Relaxed crystal structures

Ti4CoNi (F-43m), relaxed in r2SCAN:
{"group": "F-43m", "cell": {"a": 11.207}, "sites": [["Ni", "16e", 0.0861, 0.0861, 0.0861], ["Co", "16e", 0.6509, 0.6509, 0.6509], ["Ti", "16e", 0.8674, 0.8674, 0.8674], ["Ti", "24f", 0.3133, 0, 0], ["Ti", "24g", 0.4368, 0.25, 0.25]]}

NiCo2S6 (Pbca), relaxed in r2SCAN:
{"group": "Pbca", "cell": {"a": 16.646, "b": 5.59, "c": 5.607}, "sites": [["Ni", "4a", 0, 0, 0], ["Co", "8c", 0.3327, -0.0006, -0.0015], ["S", "8c", 0.1331, 0.3894, 0.3875], ["S", "8c", 0.4617, 0.396, 0.3959], ["S", "8c", 0.7966, 0.3914, 0.3952]]}

Ni2CoS6 (Pbca), relaxed in r2SCAN:
{"group": "Pbca", "cell": {"a": 16.816, "b": 5.655, "c": 5.646}, "sites": [["Co", "4a", 0, 0, 0], ["Ni", "8c", 0.3345, 0.0007, 0.0029], ["S", "8c", 0.1282, 0.3974, 0.3997], ["S", "8c", 0.4666, 0.3905, 0.3911], ["S", "8c", 0.7981, 0.3931, 0.392]]}

Ni2CoS6 (Pnnm), relaxed in r2SCAN:
{"group": "Pnnm", "cell": {"a": 4.584, "b": 5.665, "c": 10.544}, "sites": [["Co", "2a", 0, 0, 0], ["Ni", "4e", 0, 0, 0.3327], ["S", "4g", 0.1788, 0.3873, 0], ["S", "8h", 0.1844, 0.392, 0.3369]]}

Ni2CoS6 (P21/c), relaxed in r2SCAN:
{"group": "P2_1/c", "cell": {"a": 7.982, "b": 5.62, "c": 16.713, "beta": 134.26}, "sites": [["Co", "2a", 0, 0, 0], ["Co", "2b", 0.5, 0, 0], ["Ni", "4e", 0.0044, 0.0031, 0.3345], ["Ni", "4e", 0.4997, 0.0038, 0.3321], ["S", "4e", 0.3893, 0.3981, 0.2616], ["S", "4e", 0.3999, 0.3952, 0.5944], ["S", "4e", 0.3975, 0.3864, 0.9312], ["S", "4e", 0.8918, 0.107, 0.1653], ["S", "4e", 0.8972, 0.1133, 0.5002], ["S", "4e", 0.8973, 0.1004, 0.8381]]}

Ni2CoS6 (P-3), relaxed in r2SCAN:
{"group": "P-3", "cell": {"a": 7.973, "c": 9.777}, "sites": [["Co", "1a", 0, 0, 0], ["Co", "3e", 0.5, 0, 0], ["Ni", "2d", "1/3", "2/3", 0.6703], ["Ni", "6g", 0.1679, 0.3332, 0.3302], ["S", "2c", 0, 0, 0.3945], ["S", "2d", "1/3", "2/3", 0.27], ["S", "2d", "1/3", "2/3", 0.0581], ["S", "6g", 0.9062, 0.3111, 0.196], ["S", "6g", 0.5704, 0.6413, 0.5347], ["S", "6g", 0.2364, 0.9727, 0.8738]]}

Ni2CoSe6 (Pbca), relaxed in r2SCAN:
{"group": "Pbca", "cell": {"a": 17.842, "b": 6.012, "c": 5.984}, "sites": [["Co", "4a", 0, 0, 0], ["Ni", "8c", 0.3344, 0.0005, 0.0025], ["Se", "8c", 0.1256, 0.388, 0.3902], ["Se", "8c", 0.4632, 0.3824, 0.3813], ["Se", "8c", 0.7948, 0.3835, 0.3834]]}
